Relaxed point defects in GeSnSe4 (I-4)

Each is one defect in a periodic cell, named by the atoms that it adds and removes. Nearby atoms may have rearranged, and its site needn't be the most stable one. Unless it was free, the lattice is the bulk crystal's, which may come from another functional.

One interstitial Sn atom (Ge8Se32Sn9, charge +3, atomic moments summing to 0.7 μB), relaxed in r2SCAN+rVV10:
49
Lattice="-11.6883 0 0 0 -11.6883 0 -5.8441 -5.8441 10.1289" pbc="T T T"
Ge -11.5 -5.81 0.032
Ge -5.924 -0.054 0.062
Sn -2.867 -2.954 0.878
Se -9.947 -10.169 1.139
Se -9.885 -4.473 1.141
Se -7.533 -1.415 1.14
Se -7.498 -7.393 1.168
Se -1.369 -7.101 1.226
Se -4.371 -10.443 1.259
Se -0.982 -1.032 1.527
Se -4.741 -4.866 1.567
Sn -11.556 -8.724 2.524
Sn -5.91 -8.857 2.565
Sn -11.266 -2.952 2.614
Sn -6.152 -2.927 2.638
Se -4.144 -13.18 3.412
Se -13.272 -4.38 3.407
Se -13.238 -10.24 3.697
Se -4.326 -7.289 3.812
Se -7.431 -10.373 3.932
Se -10.006 -7.245 3.898
Se -9.933 -13.105 4.086
Se -7.438 -4.505 4.111
Ge -2.839 -2.922 4.87
Ge -2.872 -8.758 4.974
Ge -8.733 -8.807 5.122
Ge -8.721 -14.663 5.367
Se -13.001 -13.289 6.087
Se -13.009 -7.389 6.13
Se -4.359 -4.208 6.115
Se -4.383 -10.13 6.173
Se -10.293 -10.072 6.387
Se -7.182 -7.502 6.37
Se -7.172 -13.284 6.513
Se -10.292 -4.317 6.523
Sn -14.565 -11.749 7.407
Sn -14.528 -5.824 7.41
Sn -8.793 -11.674 7.666
Sn -8.665 -5.908 7.674
Se -16.157 -7.295 8.718
Se -12.943 -16.088 8.813
Se -16.181 -13.173 8.785
Se -12.965 -10.298 8.776
Se -7.185 -15.983 8.984
Se -10.205 -13.277 9.045
Se -7.11 -10.092 8.96
Se -10.333 -7.468 8.998
Ge -17.244 -17.344 9.992
Ge -11.863 -11.934 10.031

Se in place of one Ge atom (Ge7Se33Sn8, charge +2), loosely relaxed in r2SCAN+rVV10:
48
Lattice="-11.6883 0 0 0 -11.6883 0 -5.8441 -5.8441 10.1289" pbc="T T T"
Ge -11.614 -5.889 0.024
Ge -5.927 -5.805 0.008
Se -1.363 -1.248 1.136
Se -1.342 -7.363 1.214
Se -7.478 -7.162 1.177
Se -10.085 -4.521 1.207
Se -4.371 -4.53 1.247
Se -7.414 -1.413 1.171
Se -4.395 -10.41 1.282
Se -9.561 -10.374 1.88
Sn -5.87 -8.677 2.416
Sn -11.581 -2.917 2.5
Sn -5.873 -2.927 2.549
Sn -11.49 -8.775 2.68
Se -7.8 -10.155 3.609
Se -13.332 -4.37 3.632
Se -4.3 -13.054 3.825
Se -13.257 -10.276 3.787
Se -4.326 -7.233 3.829
Se -10.021 -13.138 3.9
Se -7.404 -4.53 3.851
Se -10.189 -7.114 4.07
Ge -2.886 -14.562 4.99
Ge -2.906 -8.743 4.996
Ge -8.873 -3.137 5.041
Ge -8.922 -8.669 5.247
Se -13.059 -13.256 6.242
Se -13.067 -7.432 6.246
Se -10.489 -4.327 6.231
Se -4.392 -4.243 6.176
Se -10.308 -10.241 6.338
Se -4.439 -9.984 6.328
Se -7.277 -7.467 6.397
Se -7.363 -13.738 6.631
Sn -14.604 -11.681 7.53
Sn -14.589 -5.83 7.494
Sn -8.826 -5.725 7.542
Sn -8.811 -11.767 7.756
Se -7.143 -15.607 8.378
Se -16.301 -7.338 8.724
Se -13.043 -10.15 8.844
Se -13.068 -16.037 8.897
Se -16.15 -13.225 8.872
Se -7.153 -10.242 8.933
Se -10.436 -13.248 8.999
Se -10.225 -7.288 8.985
Se -17.429 -17.398 10.088
Ge -11.745 -5.871 10.127

Se in place of one Ge atom (Ge7Se33Sn8, charge +1, atomic moments summing to 0.7 μB), loosely relaxed in r2SCAN+rVV10:
48
Lattice="-11.6883 0 0 0 -11.6883 0 -5.8441 -5.8441 10.1289" pbc="T T T"
Ge -5.88 -11.69 0.009
Ge -11.655 -5.864 0.005
Ge -5.896 -5.836 0.017
Se -4.367 -10.361 1.248
Se -7.431 -7.176 1.221
Se -1.445 -7.248 1.215
Se -10.119 -4.52 1.213
Se -7.399 -1.359 1.211
Se -1.459 -1.306 1.192
Se -4.362 -4.525 1.252
Se -9.906 -10.379 1.6
Sn -5.871 -8.726 2.505
Sn -11.607 -2.928 2.524
Sn -5.87 -2.919 2.544
Sn -11.606 -8.762 2.593
Se -13.299 -4.401 3.725
Se -4.248 -13.068 3.79
Se -13.294 -10.264 3.803
Se -7.55 -10.234 3.761
Se -4.291 -7.222 3.825
Se -10.047 -13.108 3.867
Se -7.415 -4.472 3.862
Se -10.15 -7.19 3.961
Ge -14.581 -14.575 5.019
Ge -2.916 -8.733 5.022
Ge -8.821 -8.738 5.128
Ge -8.82 -3.021 5.084
Se -13.054 -7.421 6.24
Se -10.403 -4.312 6.24
Se -4.405 -4.241 6.222
Se -13.071 -13.252 6.268
Se -10.296 -10.173 6.3
Se -4.435 -9.994 6.352
Se -7.276 -7.457 6.352
Se -7.319 -13.539 6.539
Sn -14.586 -5.847 7.513
Sn -14.601 -11.673 7.565
Sn -8.81 -5.795 7.562
Sn -8.802 -11.724 7.669
Se -7.141 -15.823 8.587
Se -16.243 -7.433 8.704
Se -13.079 -16.036 8.911
Se -16.17 -13.207 8.878
Se -13.023 -10.16 8.875
Se -7.173 -10.205 8.913
Se -10.394 -13.223 8.96
Se -10.302 -7.322 8.952
Se -17.455 -17.472 10.097

Se in place of one Sn atom (Ge8Se33Sn7, charge +2), relaxed in r2SCAN+rVV10:
48
Lattice="-11.6883 0 0 0 -11.6883 0 -5.8441 -5.8441 10.1289" pbc="T T T"
Ge -5.914 -5.863 0.064
Ge -5.981 -11.762 0.208
Se -9.587 -10.494 0.664
Se -10.032 -4.426 1.201
Se -1.219 -1.076 1.245
Se -4.483 -10.299 1.257
Se -7.475 -7.166 1.288
Se -4.373 -4.544 1.271
Se -1.323 -7.107 1.39
Se -7.441 -1.467 1.387
Se -11.6 -8.683 2.514
Sn -11.577 -2.879 2.507
Sn -5.97 -8.721 2.632
Sn -5.818 -2.979 2.65
Se -13.195 -10.095 3.642
Se -13.25 -4.385 3.698
Se -4.187 -13.049 3.778
Se -4.301 -7.182 3.816
Se -10.068 -13.067 3.896
Se -7.563 -10.289 3.872
Se -10.296 -7.263 3.932
Se -7.423 -4.448 3.989
Ge -14.49 -14.534 4.984
Ge -2.894 -8.679 4.966
Ge -8.899 -8.83 5.15
Ge -8.784 -14.592 5.153
Se -4.321 -10.167 6.099
Se -13.012 -7.373 6.175
Se -4.398 -4.12 6.198
Se -12.974 -13.276 6.29
Se -10.333 -4.299 6.319
Se -7.285 -13.278 6.424
Se -10.388 -10.14 6.418
Se -7.406 -7.489 6.363
Sn -14.771 -5.971 7.294
Sn -14.52 -11.69 7.54
Sn -8.821 -11.708 7.713
Sn -8.815 -5.806 7.706
Se -16.289 -7.605 8.476
Se -7.038 -16.032 8.842
Se -16.207 -13.169 8.792
Se -13.024 -10.168 8.913
Se -10.532 -7.287 8.937
Se -10.373 -13.246 9.037
Se -7.259 -10.197 9.104
Se -13.648 -16.175 9.238
Ge -17.278 -5.959 9.819
Ge -17.37 -11.634 10.128

Se in place of one Sn atom (Ge8Se33Sn7, charge +1, atomic moments summing to 0.6 μB), relaxed in r2SCAN+rVV10:
48
Lattice="-11.6883 0 0 0 -11.6883 0 -5.8441 -5.8441 10.1289" pbc="T T T"
Ge -11.571 -5.868 0.04
Ge -5.86 -5.831 0.018
Ge -6.013 -11.755 0.181
Se -9.662 -10.296 0.691
Se -4.474 -10.319 1.208
Se -7.421 -7.149 1.215
Se -10.068 -4.463 1.201
Se -1.246 -1.137 1.216
Se -4.362 -4.503 1.272
Se -1.285 -7.247 1.436
Se -7.464 -1.44 1.405
Sn -11.594 -2.896 2.513
Sn -5.937 -8.71 2.579
Se -11.608 -8.771 2.67
Sn -5.848 -2.973 2.654
Se -13.499 -10.314 3.543
Se -13.247 -4.396 3.737
Se -4.219 -13.056 3.81
Se -9.986 -7.167 3.758
Se -4.32 -7.204 3.833
Se -10.098 -13.064 3.9
Se -7.46 -10.262 3.902
Se -7.452 -4.455 3.988
Ge -2.939 -8.791 4.925
Ge -14.53 -14.558 5.008
Ge -8.811 -8.729 5.098
Ge -8.799 -14.583 5.156
Se -13.019 -7.435 6.079
Se -4.404 -10.095 6.25
Se -4.404 -4.204 6.203
Se -13.031 -13.298 6.327
Se -10.333 -10.07 6.325
Se -7.275 -13.249 6.375
Se -7.337 -7.469 6.444
Se -10.325 -4.255 6.375
Sn -14.72 -6.028 7.315
Sn -14.557 -11.662 7.551
Sn -8.792 -11.647 7.657
Sn -8.81 -5.81 7.713
Se -16.262 -7.563 8.598
Se -16.188 -13.179 8.806
Se -7.08 -16.017 8.891
Se -13.003 -10.153 8.888
Se -10.584 -7.282 8.884
Se -10.327 -13.201 8.977
Se -7.232 -10.215 9.118
Se -13.632 -16.173 9.217
Ge -17.272 -5.881 9.897

Ge in place of one Se atom (Ge9Se31Sn8, charge -2), relaxed in r2SCAN+rVV10:
48
Lattice="-11.6883 0 0 0 -11.6883 0 -5.8441 -5.8441 10.1289" pbc="T T T"
Ge -0.161 -6.148 0.172
Ge -9.82 -9.612 0.762
Se -4.368 -10.401 1.122
Se -7.328 -7.076 1.114
Se -10.21 -4.643 1.09
Se -1.354 -1.23 1.114
Se -7.376 -1.337 1.308
Se -4.228 -4.528 1.439
Se -1.696 -7.027 1.683
Sn -5.895 -8.781 2.4
Sn -11.671 -2.951 2.392
Sn -11.699 -8.803 2.509
Sn -5.793 -2.894 2.604
Se -7.583 -10.236 3.645
Se -10.099 -13.169 3.771
Se -13.289 -10.354 3.809
Se -4.329 -7.365 3.817
Se -7.428 -4.46 3.803
Se -13.27 -4.292 3.843
Se -4.289 -13.006 3.918
Se -10.247 -7.217 4.01
Ge -8.783 -8.719 5.035
Ge -2.991 -8.918 5.052
Ge -8.787 -2.989 5.058
Ge -14.516 -14.423 5.165
Se -13.121 -7.47 6.136
Se -7.255 -13.289 6.208
Se -10.259 -10.17 6.196
Se -4.383 -4.239 6.178
Se -10.281 -4.273 6.341
Se -4.425 -10.158 6.369
Se -7.253 -7.534 6.371
Se -13.146 -13.157 6.519
Sn -8.765 -11.73 7.545
Sn -14.629 -5.922 7.453
Sn -8.767 -5.909 7.687
Sn -14.688 -11.614 8.163
Se -12.99 -16.126 8.759
Se -7.191 -15.959 8.8
Se -12.65 -9.938 8.788
Se -10.463 -7.497 8.814
Se -16.262 -7.327 8.771
Se -7.035 -10.399 8.863
Se -10.293 -13.155 8.979
Se -16.615 -13.818 9.178
Ge -17.315 -17.288 10.089
Ge -11.58 -11.5 10.122
Ge -11.728 -5.956 10.075

Ge in place of one Se atom (Ge9Se31Sn8, charge -1, atomic moments summing to 0.7 μB), relaxed in r2SCAN+rVV10:
48
Lattice="-11.6883 0 0 0 -11.6883 0 -5.8441 -5.8441 10.1289" pbc="T T T"
Ge -5.76 -5.741 0.023
Ge -0.175 -6.045 0.205
Ge -9.79 -9.56 0.715
Se -1.286 -1.146 1.133
Se -4.364 -10.378 1.174
Se -7.343 -7.104 1.179
Se -10.206 -4.626 1.184
Se -7.377 -1.346 1.27
Se -4.26 -4.52 1.392
Se -1.717 -7.044 1.637
Sn -11.653 -2.898 2.418
Sn -11.702 -8.8 2.469
Sn -5.914 -8.806 2.464
Sn -5.813 -2.892 2.592
Se -7.61 -10.278 3.674
Se -10.094 -13.134 3.819
Se -13.292 -10.361 3.782
Se -7.425 -4.446 3.825
Se -13.274 -4.312 3.793
Se -4.27 -13.016 3.88
Se -4.35 -7.384 3.881
Se -10.25 -7.24 3.995
Ge -8.819 -8.751 5.044
Ge -14.536 -14.477 5.1
Ge -2.948 -8.923 5.057
Ge -8.776 -2.966 5.074
Se -13.084 -7.477 6.139
Se -4.379 -4.22 6.22
Se -7.254 -13.283 6.254
Se -10.294 -10.156 6.261
Se -10.3 -4.273 6.316
Se -13.078 -13.214 6.419
Se -4.408 -10.171 6.4
Se -7.264 -7.546 6.352
Sn -14.602 -5.931 7.442
Sn -8.769 -11.713 7.577
Sn -8.785 -5.912 7.609
Sn -14.629 -11.739 7.934
Se -16.248 -7.336 8.741
Se -13.002 -16.122 8.777
Se -7.247 -16.006 8.809
Se -7.063 -10.332 8.883
Se -12.822 -10.064 8.863
Se -10.402 -7.451 8.878
Se -10.299 -13.185 8.974
Se -16.544 -13.652 9.161
Ge -17.272 -17.267 10.021
Ge -11.709 -5.919 10.101

Ge in place of one Sn atom (Ge9Se32Sn7, charge -2), relaxed in r2SCAN+rVV10:
48
Lattice="-11.6883 0 0 0 -11.6883 0 -5.8441 -5.8441 10.1289" pbc="T T T"
Ge -11.636 -11.523 0.008
Ge -0.065 -6.008 0.02
Ge -5.726 -5.718 0.044
Ge -5.947 -0.116 0.04
Se -1.459 -1.349 1.036
Se -4.395 -10.375 1.145
Se -7.271 -7.189 1.102
Se -10.239 -4.536 1.1
Se -7.369 -1.413 1.327
Se -10.281 -10.232 1.408
Se -1.431 -7.32 1.392
Se -4.337 -4.455 1.398
Sn -11.698 -2.917 2.419
Sn -5.835 -8.762 2.487
Ge -11.697 -8.764 2.83
Sn -5.853 -2.898 2.991
Se -3.897 -12.728 3.726
Se -13.449 -10.463 3.705
Se -9.941 -7.077 3.669
Se -7.788 -4.758 3.708
Se -10.124 -13.185 3.812
Se -13.263 -4.319 3.839
Se -7.415 -10.207 3.857
Se -4.254 -7.315 3.855
Ge -14.517 -14.356 5.022
Ge -2.944 -8.918 5.026
Ge -8.755 -8.611 5.01
Ge -8.881 -3.15 4.995
Se -7.297 -13.392 6.079
Se -10.268 -10.071 6.148
Se -4.38 -4.148 6.111
Se -13.101 -7.477 6.162
Se -13.014 -13.281 6.504
Se -4.434 -10.048 6.474
Se -7.26 -7.468 6.457
Se -10.372 -4.243 6.465
Sn -8.76 -11.733 7.416
Sn -14.595 -5.803 7.436
Sn -14.58 -11.668 7.71
Sn -8.796 -5.839 7.686
Se -10.33 -13.128 8.846
Se -7.165 -10.319 8.82
Se -16.223 -7.211 8.803
Se -13.016 -16.079 8.863
Se -7.232 -15.924 8.921
Se -16.158 -13.281 8.919
Se -10.358 -7.412 8.95
Se -13.02 -10.103 8.983
